Relaxed point defects in MgCN2 (R-3m)

Each is one defect in a periodic cell, named by the atoms that it adds and removes. Nearby atoms may have rearranged, and its site needn't be the most stable one. Unless it was free, the lattice is the bulk crystal's, which may come from another functional.

One N vacancy (C18Mg18N35, charge -3), loosely relaxed in r2SCAN+rVV10:
71
Lattice="4.8732 8.4406 0 -4.8732 8.4406 0 3.2488 1.8757 9.4135" pbc="T T T"
Mg -1.666 8.369 0.02
Mg -3.274 11.186 0.019
Mg -0.05 11.211 0.008
Mg 3.196 11.244 0.017
N -1.67 4.649 1.107
N 1.589 4.589 1.134
N 0 7.433 1.088
N -3.297 7.454 1.085
N -1.658 10.217 1.144
N 1.571 10.27 1.108
N -0.056 13.052 1.138
N -0.034 1.821 1.177
N 3.196 7.55 1.307
C -1.61 4.689 2.325
C 1.643 4.698 2.349
C 0.034 7.495 2.314
C 1.613 10.317 2.334
C 1.564 15.889 2.319
C -1.633 10.323 2.372
C 4.884 10.294 2.4
C -0.003 13.103 2.364
C 3.296 7.573 2.52
N 0.062 7.558 3.54
N 1.573 15.903 3.539
N 1.697 4.805 3.576
N 4.922 10.34 3.632
N -1.611 10.427 3.588
N 1.656 10.365 3.559
N 0.045 13.149 3.589
N 3.32 13.167 3.562
N 3.377 7.588 3.758
Mg 0.06 3.824 4.693
Mg 1.688 6.637 4.714
Mg 3.219 9.471 4.692
Mg 1.655 12.22 4.674
Mg -1.557 12.279 4.71
Mg -1.626 6.661 4.767
Mg -0.183 9.312 4.906
Mg 6.524 9.421 4.931
Mg 5.06 6.786 5.054
N 1.69 2.986 5.829
N 0.09 5.671 5.818
N -1.731 8.397 5.816
N 1.678 8.511 5.828
N 0.041 11.286 5.848
N 3.332 11.251 5.823
N 1.745 13.935 5.848
N 3.335 5.716 5.879
C 5.783 8.351 6.909
C 0.01 5.622 7.039
C 3.253 11.236 7.05
C 2.377 16.837 7.011
C 1.635 2.866 7.054
C 3.271 5.621 7.1
C 1.636 8.46 7.053
C 0.005 11.257 7.074
C 1.654 14.022 7.075
N 4.969 8.423 8.127
N 3.21 5.535 8.318
N 1.586 8.4 8.272
N -0.028 11.226 8.298
N 3.172 11.233 8.269
N 6.462 11.295 8.279
N 1.571 13.95 8.299
N 4.809 14.014 8.262
N 3.027 16.877 8.257
Mg 3.422 7.558 9.161
Mg 4.63 16.005 9.2
Mg 6.43 7.501 9.296
Mg 4.897 10.151 9.253
Mg 3.162 18.608 9.315

One N vacancy (C18Mg18N35, charge +1), loosely relaxed in r2SCAN+rVV10:
71
Lattice="4.8732 8.4406 0 -4.8732 8.4406 0 3.2488 1.8757 9.4135" pbc="T T T"
Mg 1.625 2.818 0.02
Mg -0.062 5.59 0.033
Mg -1.62 8.439 0.018
Mg 4.875 8.442 0.037
Mg 1.625 8.506 0.041
Mg 3.249 11.255 0.023
Mg -1.565 14.032 0.042
Mg 1.626 14.065 0.02
N -1.639 4.682 1.141
N 1.623 4.746 1.089
N 0.046 7.472 1.087
N 3.209 7.477 1.138
N -1.617 10.319 1.128
N 1.62 10.337 1.129
N 0.019 13.115 1.132
N 0.003 1.881 1.19
N -3.242 7.5 1.189
C 1.625 4.714 2.32
C 0.021 7.49 2.319
C 3.253 7.503 2.366
C -1.611 10.323 2.353
C 1.609 10.335 2.353
C 4.878 10.284 2.415
C 0.01 13.107 2.357
C 3.238 13.123 2.369
C 1.601 15.961 2.414
N 1.628 4.678 3.546
N -0.008 7.51 3.545
N 3.297 7.529 3.597
N -1.603 10.327 3.581
N 1.596 10.334 3.579
N 4.879 10.252 3.647
N 0.003 13.097 3.583
N 3.239 13.124 3.595
N 1.575 15.977 3.647
Mg 1.62 6.562 4.697
Mg -3.16 9.427 4.681
Mg 0.001 9.385 4.715
Mg 3.162 9.428 4.661
Mg -1.618 12.187 4.715
Mg 1.62 12.186 4.736
Mg 4.871 12.19 4.716
Mg 0.001 14.908 4.665
Mg 3.249 15.003 4.718
N 0.011 5.631 5.834
N 3.259 5.653 5.84
N 1.652 8.436 5.841
N 1.622 2.799 5.861
N -1.634 8.445 5.861
N 3.258 11.222 5.852
N -0.003 11.252 5.876
N 1.605 14.088 5.85
C 4.878 8.438 6.651
C 0.009 5.63 7.063
C 3.251 5.638 7.069
C 1.636 8.436 7.069
C -0.007 11.25 7.103
C 3.258 11.235 7.079
C 6.498 11.243 7.089
C 1.614 14.083 7.077
C 3.242 16.886 7.089
N 4.878 8.449 7.832
N 3.248 5.631 8.295
N 1.628 8.436 8.295
N -0.01 11.248 8.332
N 3.262 11.24 8.304
N 6.496 11.238 8.315
N 1.619 14.085 8.303
N 4.879 14.069 8.289
N 3.236 16.887 8.315
Mg 3.25 13.13 9.409

One N vacancy (C18Mg18N35, charge -1), loosely relaxed in r2SCAN+rVV10:
71
Lattice="4.8732 8.4406 0 -4.8732 8.4406 0 3.2488 1.8757 9.4135" pbc="T T T"
Mg -1.6 2.866 0.025
Mg -1.603 8.447 0.009
Mg -3.222 11.248 0.027
Mg 0.03 11.257 0.009
N 1.655 4.731 1.105
N -1.602 4.751 1.104
N -3.233 7.527 1.103
N 0.074 7.507 1.087
N -1.584 10.306 1.145
N 1.648 10.34 1.123
N 0.029 13.132 1.14
N 0.034 1.9 1.176
N 3.259 7.595 1.24
C -1.63 4.711 2.329
C 1.63 4.71 2.331
C 0.032 7.492 2.317
C 1.595 10.319 2.349
C 1.587 15.911 2.329
C -1.631 10.305 2.375
C 4.872 10.292 2.399
C -0.002 13.118 2.363
C 3.276 7.555 2.459
N -0.013 7.482 3.542
N 1.609 4.682 3.559
N -1.68 10.308 3.597
N 1.543 10.298 3.575
N 4.832 10.252 3.632
N -0.037 13.099 3.592
N 3.216 13.109 3.562
N 1.543 15.864 3.553
N 3.285 7.506 3.694
Mg 3.22 3.726 4.713
Mg 1.605 6.555 4.711
Mg 3.137 9.416 4.671
Mg 1.592 12.171 4.702
Mg 4.841 12.192 4.693
Mg 0.016 14.947 4.745
Mg -0.136 9.302 4.842
Mg 6.475 9.316 4.807
Mg 3.205 15.061 4.759
N -0.015 5.615 5.819
N 3.243 5.623 5.848
N -1.729 8.414 5.846
N 1.642 8.422 5.823
N -0.032 11.246 5.849
N 3.228 11.211 5.835
N 1.577 2.862 5.854
N 1.599 14.011 5.858
C -0.001 5.629 7.046
C 5.699 8.447 6.974
C 1.654 8.455 7.049
C 1.619 2.88 7.079
C 3.268 5.63 7.075
C 3.263 11.225 7.063
C -0.009 11.257 7.075
C 1.631 14 7.087
C 2.595 16.879 7.054
N 5.063 8.41 8.089
N 3.29 5.637 8.3
N 1.66 8.482 8.271
N 3.298 11.247 8.286
N 0.02 11.274 8.3
N 6.526 11.329 8.306
N 1.653 13.998 8.309
N 4.892 14.076 8.272
N 3.13 16.895 8.266
Mg -0.085 7.588 9.262
Mg 3.352 7.574 9.277
Mg 3.246 18.692 9.345
Mg 4.946 10.287 9.368
Mg 1.671 15.982 9.411

One N vacancy (C18Mg18N35, charge -2, atomic moments summing to 0.6 μB), loosely relaxed in r2SCAN+rVV10:
71
Lattice="4.8732 8.4406 0 -4.8732 8.4406 0 3.2488 1.8757 9.4135" pbc="T T T"
Mg -1.652 8.375 0.019
Mg -3.275 11.186 0.026
Mg -0.03 11.198 0.019
Mg 3.21 11.246 0.027
N 1.592 4.629 1.118
N -1.684 4.671 1.103
N 0.02 7.431 1.085
N -3.286 7.456 1.091
N -1.651 10.227 1.149
N 1.582 10.259 1.111
N -0.025 1.831 1.176
N -0.048 13.055 1.152
N 3.212 7.539 1.271
C -1.629 4.705 2.324
C 1.633 4.707 2.338
C 0.032 7.493 2.313
C 1.6 10.315 2.337
C 1.581 15.903 2.322
C -1.634 10.313 2.378
C 4.878 10.295 2.4
C -0.007 13.127 2.376
C 3.289 7.566 2.486
N 0.041 7.559 3.538
N 1.59 15.925 3.545
N 1.677 4.778 3.565
N 4.901 10.328 3.633
N -1.621 10.402 3.596
N 1.619 10.371 3.563
N 0.029 13.194 3.603
N 3.297 13.178 3.56
N 3.354 7.583 3.723
Mg 0.034 3.818 4.688
Mg 1.667 6.633 4.707
Mg 3.194 9.474 4.675
Mg 1.648 12.226 4.678
Mg -1.583 12.259 4.709
Mg -1.627 6.682 4.769
Mg -0.155 9.332 4.88
Mg 6.504 9.382 4.859
Mg 0.121 15.107 4.885
N 1.655 2.962 5.839
N 0.063 5.682 5.817
N 1.674 8.507 5.826
N 0.028 11.299 5.849
N 3.304 11.263 5.827
N 3.306 5.705 5.865
N -1.729 8.443 5.851
N 1.707 13.988 5.859
C 5.778 8.395 6.947
C 0.001 5.627 7.04
C 2.465 16.852 7.044
C 1.631 2.885 7.064
C 3.266 5.629 7.087
C 1.646 8.46 7.051
C 3.256 11.229 7.055
C -0.003 11.255 7.075
C 1.651 13.977 7.087
N 5.034 8.403 8.115
N 3.225 5.558 8.309
N 1.612 8.405 8.271
N -0.027 11.212 8.299
N 3.206 11.204 8.277
N 6.481 11.287 8.29
N 1.59 13.93 8.307
N 4.818 14.008 8.263
N 3.058 16.844 8.274
Mg 3.41 7.554 9.186
Mg 4.699 15.982 9.239
Mg 4.909 10.171 9.288
Mg 3.187 18.616 9.329
Mg 6.463 7.49 9.368

One Mg vacancy (C18Mg17N36, charge -1, atomic moments summing to 0.7 μB), loosely relaxed in r2SCAN+rVV10:
71
Lattice="4.8732 8.4406 0 -4.8732 8.4406 0 3.2488 1.8757 9.4135" pbc="T T T"
Mg -0.001 5.629 0
Mg -3.265 5.674 0.01
Mg 3.273 5.676 0.009
N -1.623 4.682 1.105
N 1.627 4.68 1.108
N 0.001 7.514 1.098
N -1.617 10.329 1.101
N 1.614 10.331 1.122
N -0.002 13.116 1.132
N 0.003 2.076 1.178
N -3.079 7.416 1.19
N 3.08 7.41 1.197
C -1.621 4.679 2.329
C 1.625 4.686 2.332
C 0.006 7.502 2.321
C -1.619 10.316 2.325
C 1.626 10.319 2.346
C -0.005 1.936 2.38
C -3.186 7.466 2.392
C 3.19 7.47 2.399
C 0.001 13.125 2.356
N 0.014 7.492 3.55
N -1.62 10.305 3.55
N 1.626 4.69 3.56
N 3.273 7.514 3.635
N 1.636 10.308 3.572
N 4.862 10.269 3.614
N 0.002 13.131 3.583
N 3.254 13.113 3.558
N 1.604 15.942 3.631
Mg -1.624 6.569 4.681
Mg 1.619 6.569 4.706
Mg 4.878 6.577 4.698
Mg -3.249 9.377 4.702
Mg 0.001 9.375 4.686
Mg 3.245 9.377 4.717
Mg -1.632 12.174 4.705
Mg 1.63 12.183 4.698
Mg 4.872 12.182 4.721
N 1.642 2.81 5.773
N -0.007 5.638 5.844
N 3.245 5.62 5.82
N 1.61 8.443 5.83
N -1.615 8.482 5.79
N -0.026 11.238 5.769
N 1.622 14.062 5.843
N 4.867 8.447 5.852
N 3.234 11.259 5.853
C 3.248 5.63 7.047
C 0.059 11.286 7.005
C 6.435 11.29 7.012
C 3.254 16.818 7.024
C 1.623 8.436 7.056
C 4.869 8.44 7.076
C 3.243 11.254 7.082
C 1.625 14.071 7.071
C 4.871 14.077 7.074
N 6.33 11.344 8.214
N 0.172 11.351 8.207
N 3.249 16.682 8.226
N 3.253 5.644 8.271
N 1.638 8.428 8.28
N 4.868 8.43 8.3
N 3.251 11.246 8.305
N 1.625 14.081 8.295
N 4.875 14.077 8.297
Mg 1.645 4.645 9.394
Mg 1.575 10.312 9.408
Mg 4.925 10.321 9.409
Mg -0.023 13.084 9.395
Mg 3.253 13.13 9.404

One C vacancy (C17Mg18N36, charge -4), relaxed in r2SCAN+rVV10:
71
Lattice="4.8732 8.4406 0 -4.8732 8.4406 0 3.2488 1.8757 9.4135" pbc="T T T"
Mg 3.252 11.23 0.014
Mg -0.019 11.252 0.02
Mg 1.6 14.092 0.013
N 0.01 1.853 1.033
N -3.265 7.532 1.031
N -1.638 4.686 1.135
N 3.377 7.585 1.137
N -1.642 10.312 1.122
N 1.614 10.322 1.128
N -0.009 13.132 1.127
N 1.618 4.504 1.227
N -0.166 7.602 1.231
C 0.012 1.996 2.265
C -3.135 7.448 2.262
C -1.629 10.312 2.348
C 1.613 4.569 2.441
C -1.62 4.694 2.36
C 3.248 7.502 2.352
C -0.113 7.557 2.445
C 1.626 10.314 2.355
C 0 13.132 2.354
N 4.879 10.503 3.478
N 1.792 15.843 3.476
N 3.119 7.42 3.566
N -1.611 10.319 3.573
N 1.635 10.313 3.581
N 0.011 13.124 3.58
N 3.267 13.134 3.586
N 1.615 4.711 3.672
N 0.016 7.474 3.676
Mg 0.02 3.739 4.72
Mg 3.246 3.775 4.691
Mg -1.624 6.581 4.722
Mg 1.642 6.57 4.715
Mg 0.025 9.354 4.692
Mg 1.644 12.194 4.686
Mg 4.871 6.72 4.82
Mg 3.393 9.286 4.828
Mg 6.435 9.339 4.798
N 4.945 8.467 5.586
N 1.678 2.867 5.824
N 3.246 5.583 5.848
N -1.549 8.455 5.823
N 1.594 8.452 5.848
N 0.012 11.254 5.789
N 3.236 11.313 5.834
N 1.67 14.013 5.832
N -0.013 5.615 5.88
C 1.646 2.848 7.047
C -1.582 8.443 7.045
C 0.014 11.261 7.015
C 3.229 5.592 7.071
C 1.583 8.439 7.071
C 3.226 11.299 7.059
C 1.646 14.022 7.057
C 4.859 14.061 7.103
N 0.013 11.266 8.238
N 3.197 5.573 8.294
N 1.55 8.427 8.294
N 3.202 11.309 8.284
N 6.501 11.298 8.269
N 1.636 14.008 8.281
N 4.862 14.068 8.329
N 3.28 16.871 8.269
N 4.8 8.416 8.534
Mg 3.31 7.541 9.321
Mg 6.356 7.592 9.291
Mg 4.875 10.164 9.297
Mg 4.855 4.702 9.399
Mg 1.625 10.3 9.398
Mg 8.105 10.311 9.405

One C vacancy (C17Mg18N36, charge -3, atomic moments summing to 0.7 μB), relaxed in r2SCAN+rVV10:
71
Lattice="4.8732 8.4406 0 -4.8732 8.4406 0 3.2488 1.8757 9.4135" pbc="T T T"
Mg 4.848 8.432 -0.001
Mg -0.018 11.25 0.024
Mg 3.246 11.237 0.015
Mg 1.603 14.084 0.014
N -0.001 1.856 1.075
N -1.634 4.69 1.116
N -3.271 7.522 1.073
N 3.322 7.553 1.131
N -1.647 10.309 1.137
N 1.615 10.316 1.126
N -0.012 13.132 1.124
N 1.61 4.568 1.184
N -0.116 7.563 1.186
C 0.007 1.93 2.308
C -1.614 4.695 2.34
C -3.198 7.48 2.305
C 1.618 4.635 2.398
C -0.05 7.525 2.4
C 3.249 7.503 2.353
C -1.635 10.31 2.365
C 1.628 10.31 2.353
C -0.004 13.135 2.352
N 4.887 10.437 3.522
N 1.74 15.883 3.519
N 1.626 4.709 3.63
N 0.022 7.483 3.632
N 3.176 7.452 3.575
N -1.615 10.316 3.589
N 1.637 10.314 3.581
N 0.01 13.129 3.579
N 3.273 13.137 3.568
Mg 0.018 3.746 4.709
Mg 3.252 3.769 4.691
Mg -1.617 6.575 4.71
Mg 1.65 6.573 4.706
Mg 0.022 9.363 4.691
Mg 1.644 12.196 4.681
Mg 4.873 6.695 4.865
Mg 3.368 9.304 4.868
Mg 6.419 9.33 4.865
N 4.905 8.451 5.71
N 1.665 2.871 5.826
N 3.236 5.58 5.846
N -1.552 8.439 5.826
N 1.584 8.442 5.845
N 0.014 11.255 5.809
N 3.242 11.316 5.835
N 1.677 14.019 5.834
N 0.002 5.623 5.859
C 0.007 11.257 7.035
C 1.645 2.855 7.05
C 3.229 5.586 7.069
C -1.577 8.439 7.05
C 1.577 8.443 7.068
C 3.225 11.299 7.059
C 1.648 14.023 7.059
C 4.866 14.064 7.084
N 3.209 5.57 8.292
N 1.552 8.442 8.292
N -0.002 11.258 8.259
N 3.197 11.303 8.284
N 6.511 11.302 8.273
N 1.632 14.006 8.284
N 4.859 14.066 8.31
N 3.289 16.88 8.273
N 4.842 8.43 8.409
Mg 3.328 7.552 9.254
Mg 6.379 7.577 9.251
Mg 4.874 10.186 9.254
Mg 4.857 4.694 9.41
Mg 1.618 10.307 9.409

One interstitial N atom (C18Mg18N37, charge -1), loosely relaxed in r2SCAN+rVV10:
73
Lattice="4.8732 8.4406 0 -4.8732 8.4406 0 3.2488 1.8757 9.4135" pbc="T T T"
N -0.006 1.878 1.115
N -1.633 4.636 1.143
N 1.622 4.691 1.089
N -3.298 7.53 1.135
N 3.249 7.517 1.095
N -1.631 10.321 1.089
N 1.623 10.317 1.105
N 0.004 13.142 1.078
N 0.022 7.524 1.183
C 1.635 4.662 2.312
C 3.29 7.477 2.323
C -1.626 10.304 2.312
C 1.641 10.31 2.333
C 4.868 10.28 2.343
C 0.033 13.124 2.305
C 0.058 7.512 2.406
C 3.265 13.088 2.365
C 1.632 15.929 2.356
N 1.649 4.627 3.539
N 3.324 7.433 3.546
N -1.624 10.293 3.54
N 0.057 13.1 3.53
N 0.09 7.499 3.638
N 4.873 10.246 3.569
N 1.653 10.296 3.558
N 3.292 13.103 3.593
N 1.693 15.89 3.582
Mg 0.03 3.698 4.69
Mg 1.69 6.445 4.701
Mg -1.566 6.532 4.706
Mg -3.229 9.337 4.686
Mg -0.047 9.423 4.693
Mg 1.664 12.148 4.717
Mg -1.604 12.171 4.658
Mg 0.048 14.97 4.708
Mg 3.208 9.286 4.844
N 1.662 2.772 5.799
N 3.359 5.488 5.805
N 0.041 5.559 5.814
N -1.618 8.405 5.806
N 5.021 8.402 5.834
N 3.351 11.274 5.833
N -0.053 11.393 5.812
N 1.685 14.031 5.818
N 2.219 7.816 6.081
N 1.331 9.257 6.121
C 1.64 2.795 7.024
C 3.303 5.545 7.025
C 0.025 5.594 7.038
C -1.614 8.431 7.03
C -0.037 11.325 7.031
C 1.653 14.054 7.042
C 4.948 8.425 7.054
C 1.693 8.475 7.137
C 3.297 11.265 7.055
N 3.253 5.602 8.252
N 4.873 8.446 8.28
N -0.016 11.26 8.259
N 3.244 11.257 8.281
N 6.489 11.259 8.251
N 1.623 14.077 8.269
N 4.875 14.065 8.264
N 3.252 16.892 8.256
N 1.64 8.418 8.422
Mg 1.624 4.69 9.385
Mg 0.043 7.523 9.371
Mg 3.213 7.497 9.37
Mg -1.625 10.318 9.381
Mg 1.605 10.272 9.365
Mg 4.866 10.311 9.401
Mg -0.01 13.121 9.373
Mg 3.259 13.134 9.381
Mg 1.633 15.96 9.38

One interstitial N atom (C18Mg18N37, charge -3), loosely relaxed in r2SCAN+rVV10:
73
Lattice="4.8732 8.4406 0 -4.8732 8.4406 0 3.2488 1.8757 9.4135" pbc="T T T"
Mg 0.011 11.261 0.002
N 0.026 1.874 1.11
N -1.619 4.692 1.092
N 1.638 4.677 1.106
N -3.239 7.525 1.106
N -0.001 7.519 1.105
N -1.63 10.312 1.105
N 1.612 10.318 1.145
N -0.004 13.119 1.143
N 3.256 7.505 1.207
C -0.003 1.879 2.338
C -1.618 4.692 2.319
C 1.631 4.7 2.331
C -3.249 7.494 2.335
C 0.014 7.502 2.33
C -1.615 10.321 2.336
C 3.237 7.494 2.424
C 1.621 10.307 2.372
C -0.008 13.131 2.37
N 1.627 4.722 3.556
N 0.029 7.488 3.555
N 3.218 7.482 3.65
N -1.602 10.33 3.557
N 1.629 10.295 3.599
N 4.844 10.323 3.563
N -0.013 13.14 3.597
N 3.256 13.133 3.552
N 1.614 15.908 3.559
Mg 1.616 6.559 4.732
Mg 1.629 12.192 4.682
Mg 0.065 3.736 4.764
Mg 3.18 3.736 4.775
Mg -1.607 6.628 4.763
Mg 4.853 6.632 4.796
Mg -0.052 9.324 4.776
Mg 3.3 9.322 4.797
Mg 6.486 9.369 4.802
N -0.006 5.624 5.816
N 3.242 5.613 5.826
N 1.607 8.441 5.826
N 0.017 11.262 5.832
N 3.23 11.273 5.833
N 1.632 14.036 5.831
N 1.62 3.011 5.857
N -1.466 8.336 5.863
N 4.714 8.344 5.885
N 6.503 9.384 6.824
C 3.255 5.614 7.046
C 1.616 8.452 7.046
C 6.5 10.847 7.034
C 4.859 14.06 7.039
C 2.894 17.087 7.042
C 5.239 8.651 7.056
C 0.017 11.263 7.057
C 3.237 11.272 7.059
C 1.635 14.043 7.057
N 3.269 5.618 8.271
N 4.881 8.444 8.31
N 1.627 8.462 8.271
N 0.026 11.269 8.282
N 3.234 11.274 8.283
N 6.499 11.268 8.289
N 1.635 14.041 8.282
N 4.853 14.056 8.265
N 3.262 16.874 8.295
Mg 1.629 4.623 9.299
Mg -0.055 7.539 9.299
Mg 3.316 7.54 9.285
Mg 4.87 4.698 9.405
Mg 6.506 7.582 9.352
Mg 1.63 10.307 9.405
Mg 4.951 10.282 9.353
Mg 8.05 10.276 9.352

One interstitial N atom (C18Mg18N37, charge -2, atomic moments summing to 0.8 μB), loosely relaxed in r2SCAN+rVV10:
73
Lattice="4.8732 8.4406 0 -4.8732 8.4406 0 3.2488 1.8757 9.4135" pbc="T T T"
N 0.015 1.877 1.102
N -1.62 4.691 1.099
N 1.633 4.677 1.115
N -3.239 7.514 1.103
N -0.005 7.515 1.113
N -1.623 10.317 1.097
N 1.618 10.32 1.142
N 0.001 13.12 1.142
N 3.255 7.505 1.17
C -0.01 1.883 2.329
C -1.619 4.692 2.327
C 1.627 4.693 2.34
C -3.247 7.489 2.33
C 0.005 7.502 2.339
C -1.61 10.324 2.327
C 3.243 7.498 2.391
C 1.623 10.31 2.369
C -0.004 13.13 2.369
N -1.599 10.331 3.548
N 1.623 4.709 3.565
N 0.016 7.491 3.564
N 3.231 7.491 3.617
N 1.625 10.302 3.596
N 4.841 10.329 3.554
N -0.01 13.137 3.597
N 3.255 13.133 3.558
N 1.62 15.908 3.554
Mg 1.622 6.563 4.718
Mg 6.492 9.376 4.702
Mg 1.629 12.193 4.695
Mg 0.047 3.736 4.752
Mg 3.197 3.737 4.76
Mg -1.614 6.613 4.753
Mg 4.859 6.619 4.769
Mg -0.038 9.34 4.76
Mg 3.288 9.338 4.768
N 1.622 2.876 5.817
N 0.001 5.628 5.829
N 3.24 5.622 5.831
N -1.571 8.407 5.82
N 1.616 8.433 5.832
N 4.819 8.41 5.834
N 0.009 11.259 5.827
N 3.238 11.263 5.833
N 1.627 14.052 5.834
N 6.503 9.377 7.033
C 6.497 10.862 7.047
C 3.253 5.621 7.054
C 1.622 8.445 7.055
C 5.221 8.639 7.061
C 0.01 11.259 7.053
C 3.245 11.262 7.059
C 1.63 14.058 7.06
C 4.867 14.063 7.053
C 2.908 17.075 7.052
N 3.266 5.621 8.278
N 4.841 8.42 8.29
N 1.629 8.458 8.28
N 0.015 11.262 8.278
N 3.246 11.262 8.285
N 6.495 11.302 8.277
N 1.631 14.058 8.285
N 4.86 14.058 8.278
N 3.291 16.853 8.28
Mg 1.63 4.644 9.325
Mg -0.035 7.527 9.327
Mg 3.291 7.525 9.324
Mg 4.871 4.691 9.4
Mg 6.504 7.55 9.388
Mg 1.627 10.313 9.4
Mg 4.92 10.296 9.386
Mg 8.083 10.294 9.38
Mg 3.258 13.133 9.408

One interstitial Mg atom (C18Mg19N36, charge +1, atomic moments summing to 0.5 μB), loosely relaxed in r2SCAN+rVV10:
73
Lattice="4.8732 8.4406 0 -4.8732 8.4406 0 3.2488 1.8757 9.4135" pbc="T T T"
Mg -3.2 11.22 0.015
Mg 3.235 11.231 0.008
Mg -1.568 14.049 0.012
Mg -0.031 5.641 0.237
N 0.011 1.874 1.104
N -1.638 4.661 1.134
N 1.647 4.683 1.115
N -3.235 7.504 1.097
N 0.022 7.539 1.103
N 3.261 7.504 1.116
N -1.59 10.298 1.093
N 1.623 10.319 1.087
N 0.034 13.115 1.092
C 0.007 1.872 2.329
C 1.641 4.679 2.344
C -3.237 7.506 2.321
C -0.011 7.532 2.331
C 3.257 7.5 2.34
C -1.6 10.301 2.319
C 1.606 10.334 2.312
C 0.015 13.112 2.316
C 3.233 13.112 2.364
N -1.611 10.304 3.545
N 1.59 10.346 3.537
N -0.004 13.111 3.544
N 1.634 15.947 3.55
N 1.628 4.682 3.568
N -0.04 7.515 3.552
N 3.249 7.495 3.572
N 4.873 10.312 3.558
N 3.239 13.126 3.586
Mg 1.538 6.575 4.602
Mg -3.225 9.388 4.638
Mg 3.193 9.445 4.588
Mg -1.621 12.155 4.648
Mg 0.062 14.968 4.567
Mg -1.63 6.569 4.7
Mg 0.006 9.377 4.717
Mg 1.616 12.187 4.7
Mg 4.866 12.186 4.701
N 1.628 2.805 5.808
N 0.007 5.627 5.807
N 3.262 5.647 5.831
N -1.662 8.441 5.814
N 1.631 8.436 5.813
N 4.855 8.414 5.83
N 3.247 11.239 5.802
N -0.02 11.283 5.81
N 1.603 14.077 5.808
Mg 3.101 7.581 6.899
C 1.63 2.808 7.035
C 0.017 5.625 7.035
C 1.263 8.667 7.045
C 3.257 11.241 7.029
C -0.001 11.263 7.036
C 1.619 14.072 7.036
C 3.239 16.879 7.041
C 3.294 5.446 7.054
C 5.045 8.493 7.051
N 1.72 8.384 8.227
N 3.284 5.591 8.273
N 4.933 8.438 8.272
N 3.269 11.239 8.255
N 0.01 11.269 8.263
N 6.507 11.251 8.262
N 1.628 14.071 8.262
N 4.904 14.064 8.261
N 3.248 16.872 8.269
Mg 0.033 7.516 9.37
Mg -1.601 10.312 9.38
Mg 1.628 10.291 9.36
Mg 4.891 10.348 9.412
Mg 3.265 13.121 9.369

One interstitial C atom (C19Mg18N36, charge +4), loosely relaxed in r2SCAN+rVV10:
73
Lattice="4.8732 8.4406 0 -4.8732 8.4406 0 3.2488 1.8757 9.4135" pbc="T T T"
Mg 1.563 8.498 0.047
Mg 3.173 11.21 0.044
Mg 1.542 14.035 0.046
Mg -1.614 13.999 0.05
Mg -0.047 5.607 0.19
N -0.018 1.864 1.104
N 1.573 4.646 1.094
N -1.656 4.68 1.098
N -3.27 7.504 1.107
N -0.066 7.491 1.096
N -1.629 10.323 1.093
N 1.579 10.307 1.136
N -0.038 13.106 1.135
N 2.977 7.353 1.585
C 0.062 1.894 2.324
C 1.621 4.65 2.318
C -1.624 4.689 2.334
C -3.201 7.546 2.327
C -0.035 7.518 2.32
C -1.599 10.329 2.312
C 1.602 10.318 2.355
C -0.008 13.104 2.354
C 3.115 7.425 2.766
N 1.683 4.667 3.545
N 0.014 7.549 3.547
N -1.566 10.338 3.537
N 1.626 10.32 3.585
N 5.014 10.369 3.554
N 0.017 13.108 3.584
N 3.279 13.137 3.557
N 1.745 16.024 3.558
N 3.536 7.657 3.959
Mg 3.335 9.766 4.516
Mg 0.384 14.866 4.518
Mg 1.281 6.356 4.592
Mg -0.032 9.438 4.623
Mg -3.096 9.459 4.631
Mg -1.582 12.121 4.625
Mg 0.039 3.746 4.737
Mg -1.602 6.584 4.737
Mg 1.651 12.194 4.722
C 3.268 7.504 5.38
N 3.224 6.055 5.713
N 1.993 8.191 5.712
N 0.023 11.254 5.807
N 3.286 11.284 5.835
N 1.68 14.065 5.834
N 1.686 2.834 5.881
N -0.045 5.592 5.853
N 4.47 8.196 5.884
N -1.568 8.465 5.883
C 3.216 5.809 6.977
C 1.769 8.32 6.974
C 0.017 11.261 7.034
C 4.654 8.314 7.142
C 6.513 11.225 7.11
C 3.262 11.255 7.064
C 1.633 14.077 7.062
C 4.846 14.053 7.082
C 3.232 16.906 7.112
N 3.218 5.554 8.135
N 1.537 8.465 8.129
N 4.922 8.477 8.289
N 3.233 11.23 8.284
N 6.468 11.186 8.34
N 0.016 11.27 8.259
N 1.587 14.084 8.282
N 4.863 14.074 8.302
N 3.17 16.902 8.341
Mg -1.55 10.367 9.339
Mg 1.596 10.38 9.412
Mg 0.032 13.084 9.41
Mg 3.227 13.124 9.397
